Relaxed structures from a DFT study of cyclo[CH2CH2CH2CHCHCH] adsorbed on W(110)

They can include metastable forms and reference structures, such as a clean host or a free molecule. Learned potentials proposed many of the starting structures, and made any amorphous part.

A slab (C6H9W64), relaxed in rev-vdW-DF2 with the first 32 atoms held:
79
Lattice="10.9878 0 0 -3.6626 10.3594 0 0 0 25" pbc="T T F"
W 0 0 6
W 2.747 0 6
W 5.494 0 6
W 8.241 0 6
W -0.916 2.59 6
W 1.831 2.59 6
W 4.578 2.59 6
W 7.325 2.59 6
W -1.831 5.18 6
W 0.916 5.18 6
W 3.663 5.18 6
W 6.41 5.18 6
W -2.747 7.769 6
W 0 7.769 6
W 2.747 7.769 6
W 5.494 7.769 6
W 0.916 1.295 8.243
W 3.663 1.295 8.243
W 6.41 1.295 8.243
W 9.156 1.295 8.243
W 0 3.885 8.243
W 2.747 3.885 8.243
W 5.494 3.885 8.243
W 8.241 3.885 8.243
W -0.916 6.475 8.243
W 1.831 6.475 8.243
W 4.578 6.475 8.243
W 7.325 6.475 8.243
W -1.831 9.064 8.243
W 0.916 9.064 8.243
W 3.663 9.064 8.243
W 6.41 9.064 8.243
W 0.01 0.015 10.474
W 1.834 2.589 10.497
W 4.581 2.587 10.491
W 7.333 2.589 10.492
W 10.065 2.602 10.489
W 0.914 5.18 10.495
W 3.656 5.168 10.487
W 6.418 5.18 10.491
W 9.148 5.185 10.494
W -0.005 7.769 10.488
W 2.738 7.768 10.485
W 5.485 7.759 10.472
W 8.225 7.775 10.503
W -0.907 10.353 10.483
W 1.838 10.354 10.488
W 4.595 10.356 10.501
W 0.948 1.303 12.621
W 4.574 6.435 12.634
W 3.672 1.294 12.661
W 6.414 1.293 12.661
W 9.149 1.29 12.694
W -0.004 3.892 12.658
W 2.743 3.883 12.663
W 5.503 3.867 12.654
W 8.229 3.9 12.667
W -0.921 6.474 12.659
W 1.828 6.479 12.656
W 7.329 6.497 12.695
W -1.805 9.062 12.659
W 0.914 9.062 12.665
W 3.62 9.084 12.674
W 6.386 9.064 12.725
C 5.182 8.927 14.508
C 5.957 7.653 14.622
H 5.224 6.798 14.735
C 5.975 10.158 14.686
H 8.954 0.696 14.788
H 4.077 8.925 14.789
H -2.423 8.828 15.003
H 0.408 0.649 15.641
H 7.617 6.703 15.687
C 6.969 7.593 15.775
C 7.833 8.853 15.85
C 7.04 10.16 15.777
H 6.406 7.479 16.723
H 6.529 10.32 16.748
H -2.54 8.833 16.763

A slab (C6H9W64), relaxed in rev-vdW-DF2 with the first 32 atoms held:
79
Lattice="10.9878 0 0 -3.6626 10.3594 0 0 0 25" pbc="T T F"
W 0 0 6
W 2.747 0 6
W 5.494 0 6
W 8.241 0 6
W -0.916 2.59 6
W 1.831 2.59 6
W 4.578 2.59 6
W 7.325 2.59 6
W -1.831 5.18 6
W 0.916 5.18 6
W 3.663 5.18 6
W 6.41 5.18 6
W -2.747 7.769 6
W 0 7.769 6
W 2.747 7.769 6
W 5.494 7.769 6
W 0.916 1.295 8.243
W 3.663 1.295 8.243
W 6.41 1.295 8.243
W 9.156 1.295 8.243
W 0 3.885 8.243
W 2.747 3.885 8.243
W 5.494 3.885 8.243
W 8.241 3.885 8.243
W -0.916 6.475 8.243
W 1.831 6.475 8.243
W 4.578 6.475 8.243
W 7.325 6.475 8.243
W -1.831 9.064 8.243
W 0.916 9.064 8.243
W 3.663 9.064 8.243
W 6.41 9.064 8.243
W 8.233 0.005 10.488
W 10.984 0.002 10.491
W -0.919 2.596 10.491
W 1.827 2.598 10.49
W 4.571 2.579 10.473
W 7.316 2.604 10.501
W -1.817 5.177 10.488
W 0.924 5.173 10.494
W 3.673 5.167 10.504
W 6.421 5.194 10.473
W -2.748 7.773 10.497
W 0.001 7.769 10.495
W 2.749 7.765 10.488
W 5.485 7.776 10.483
W -0.924 10.35 10.489
W 1.834 10.35 10.484
W 3.626 1.272 12.628
W 7.323 6.509 12.619
W 0.895 1.298 12.654
W 6.437 1.265 12.677
W 9.152 1.299 12.66
W 0.018 3.88 12.667
W 2.768 3.896 12.697
W 5.499 3.863 12.727
W 8.239 3.876 12.691
W -0.907 6.473 12.658
W 1.833 6.47 12.659
W 4.568 6.501 12.66
W -1.832 9.06 12.664
W 0.921 9.061 12.657
W 3.66 9.065 12.665
W 6.406 9.074 12.661
C 5.782 2.705 14.52
C 4.33 3.037 14.647
C 6.696 3.855 14.675
H 6.139 1.662 14.803
H 3.746 2.079 14.76
H 7.765 3.493 14.776
H 4.611 5.891 14.985
H 6.953 5.804 15.6
H 2.912 4.32 15.709
C 3.963 3.993 15.791
C 6.369 4.88 15.755
C 4.88 5.217 15.838
H 4.047 3.437 16.745
H 6.693 4.461 16.729
H 4.674 5.808 16.745

A slab (C6H9W64), relaxed in rev-vdW-DF2 with the first 32 atoms held:
79
Lattice="10.9878 0 0 -3.6626 10.3594 0 0 0 25" pbc="T T F"
W 0 0 6
W 2.747 0 6
W 5.494 0 6
W 8.241 0 6
W -0.916 2.59 6
W 1.831 2.59 6
W 4.578 2.59 6
W 7.325 2.59 6
W -1.831 5.18 6
W 0.916 5.18 6
W 3.663 5.18 6
W 6.41 5.18 6
W -2.747 7.769 6
W 0 7.769 6
W 2.747 7.769 6
W 5.494 7.769 6
W 0.916 1.295 8.243
W 3.663 1.295 8.243
W 6.41 1.295 8.243
W 9.156 1.295 8.243
W 0 3.885 8.243
W 2.747 3.885 8.243
W 5.494 3.885 8.243
W 8.241 3.885 8.243
W -0.916 6.475 8.243
W 1.831 6.475 8.243
W 4.578 6.475 8.243
W 7.325 6.475 8.243
W -1.831 9.064 8.243
W 0.916 9.064 8.243
W 3.663 9.064 8.243
W 6.41 9.064 8.243
W 2.748 0.003 10.498
W 8.24 0.005 10.483
W 10.982 0.003 10.496
W 1.828 2.594 10.496
W 4.574 2.584 10.482
W 7.318 2.596 10.494
W 10.07 2.591 10.489
W 0.91 5.179 10.485
W 3.671 5.178 10.501
W 6.396 5.175 10.482
W 9.148 5.183 10.493
W -2.745 7.779 10.47
W 0 7.767 10.489
W 2.753 7.761 10.488
W 5.5 7.766 10.49
W 1.829 10.358 10.485
W 6.402 1.27 12.65
W 2.731 3.88 12.638
W 1.811 6.471 12.643
W -1.822 9.066 12.639
W 3.647 9.091 12.642
W 0.91 1.297 12.667
W 3.656 1.296 12.657
W 9.142 1.292 12.665
W 8.264 3.837 12.672
W -0.014 3.887 12.664
W 5.501 3.864 12.72
W -0.911 6.476 12.65
W 4.553 6.517 12.736
W 7.327 6.481 12.697
W 0.916 9.069 12.665
W 6.405 9.082 12.659
C 7.014 4.694 14.539
H 4.896 3.692 14.583
H 3.91 6.335 14.61
C 6.146 7.023 14.675
H 7.916 4.071 14.82
C 7.31 6.131 14.808
H 6.35 8.066 14.99
C 5.759 4.144 15.228
C 4.841 6.514 15.29
H 8.151 6.394 15.456
H 6.025 3.259 15.826
H 4.423 7.299 15.94
C 5.052 5.211 16.067
H 4.086 4.825 16.43
H 5.677 5.436 16.948

A slab (C6H9W64), relaxed in rev-vdW-DF2 with the first 32 atoms held:
79
Lattice="10.9878 0 0 -3.6626 10.3594 0 0 0 25" pbc="T T F"
W 0 0 6
W 2.747 0 6
W 5.494 0 6
W 8.241 0 6
W -0.916 2.59 6
W 1.831 2.59 6
W 4.578 2.59 6
W 7.325 2.59 6
W -1.831 5.18 6
W 0.916 5.18 6
W 3.663 5.18 6
W 6.41 5.18 6
W -2.747 7.769 6
W 0 7.769 6
W 2.747 7.769 6
W 5.494 7.769 6
W 0.916 1.295 8.243
W 3.663 1.295 8.243
W 6.41 1.295 8.243
W 9.156 1.295 8.243
W 0 3.885 8.243
W 2.747 3.885 8.243
W 5.494 3.885 8.243
W 8.241 3.885 8.243
W -0.916 6.475 8.243
W 1.831 6.475 8.243
W 4.578 6.475 8.243
W 7.325 6.475 8.243
W -1.831 9.064 8.243
W 0.916 9.064 8.243
W 3.663 9.064 8.243
W 6.41 9.064 8.243
W 2.741 0.009 10.49
W 5.496 -0.001 10.498
W -0.916 2.596 10.49
W 1.817 2.603 10.498
W 4.573 2.593 10.492
W 7.306 2.571 10.468
W 0.9 5.186 10.504
W 3.66 5.18 10.491
W 6.406 5.179 10.493
W 9.152 5.161 10.469
W -2.736 7.762 10.499
W 0.016 7.783 10.472
W 2.756 7.764 10.488
W 5.503 7.763 10.492
W -3.654 10.357 10.491
W 4.585 10.355 10.49
W 9.162 1.26 12.646
W 8.23 3.829 12.626
W 0.947 9.082 12.619
W 0.898 1.302 12.656
W 3.659 1.314 12.66
W 6.404 1.298 12.654
W 2.747 3.893 12.653
W 5.492 3.891 12.655
W -0.926 6.53 12.693
W 1.869 6.489 12.655
W 4.586 6.477 12.668
W 7.306 6.512 12.696
W -1.824 9.087 12.674
W 3.68 9.072 12.666
W 6.429 9.054 12.668
W -0.02 3.915 12.761
C -1.6 4.629 14.48
C -2.095 6.045 14.517
H 8.505 3.938 14.708
H 0.551 4 14.774
H 7.806 6.182 14.81
C -1.148 7.103 14.867
H 1.017 6.785 15.141
H -1.635 8.051 15.15
C -0.424 4.234 15.36
C 0.07 6.737 15.723
H -0.629 3.283 15.874
C -0.06 5.346 16.355
H 0.192 7.489 16.52
H 0.874 5.084 16.877
H -0.863 5.373 17.113

A slab (C6H9W64), relaxed in rev-vdW-DF2 with the first 32 atoms held:
79
Lattice="10.9878 0 0 -3.6626 10.3594 0 0 0 25" pbc="T T F"
W 0 0 6
W 2.747 0 6
W 5.494 0 6
W 8.241 0 6
W -0.916 2.59 6
W 1.831 2.59 6
W 4.578 2.59 6
W 7.325 2.59 6
W -1.831 5.18 6
W 0.916 5.18 6
W 3.663 5.18 6
W 6.41 5.18 6
W -2.747 7.769 6
W 0 7.769 6
W 2.747 7.769 6
W 5.494 7.769 6
W 0.916 1.295 8.243
W 3.663 1.295 8.243
W 6.41 1.295 8.243
W 9.156 1.295 8.243
W 0 3.885 8.243
W 2.747 3.885 8.243
W 5.494 3.885 8.243
W 8.241 3.885 8.243
W -0.916 6.475 8.243
W 1.831 6.475 8.243
W 4.578 6.475 8.243
W 7.325 6.475 8.243
W -1.831 9.064 8.243
W 0.916 9.064 8.243
W 3.663 9.064 8.243
W 6.41 9.064 8.243
W 0.008 0.012 10.47
W 2.751 0.001 10.488
W 1.83 2.595 10.494
W 4.577 2.586 10.491
W 7.328 2.588 10.481
W 10.067 2.595 10.486
W 0.912 5.183 10.489
W 3.648 5.177 10.479
W 6.399 5.175 10.476
W 9.145 5.188 10.493
W -2.753 7.785 10.483
W -0.002 7.769 10.489
W 2.752 7.767 10.496
W 5.505 7.757 10.489
W 1.834 10.357 10.488
W 4.592 10.354 10.495
W 0.903 1.297 12.637
W 9.15 1.309 12.648
W 5.494 3.866 12.625
W 3.658 1.296 12.657
W 6.407 1.295 12.662
W 0.004 3.893 12.659
W 2.743 3.892 12.654
W 8.242 3.877 12.653
W -0.898 6.468 12.655
W 1.832 6.479 12.668
W 4.581 6.49 12.679
W 7.355 6.469 12.737
W -1.844 9.059 12.656
W 0.912 9.07 12.661
W 3.619 9.098 12.655
W 6.38 9.053 12.757
C 6.024 7.283 14.536
H 5.012 6.742 14.684
C 5.939 8.736 14.89
H -2.213 8.949 14.889
C 7.193 6.477 14.95
H 4.902 9.017 15.143
H 6.91 5.461 15.248
H -1.78 6.646 15.733
C -2.699 8.612 15.849
C 8.212 7.094 15.9
H 6.975 10.343 15.899
C 6.908 9.245 15.958
H -2.025 8.992 16.633
H 7.923 6.817 16.934
H 6.501 9.001 16.96
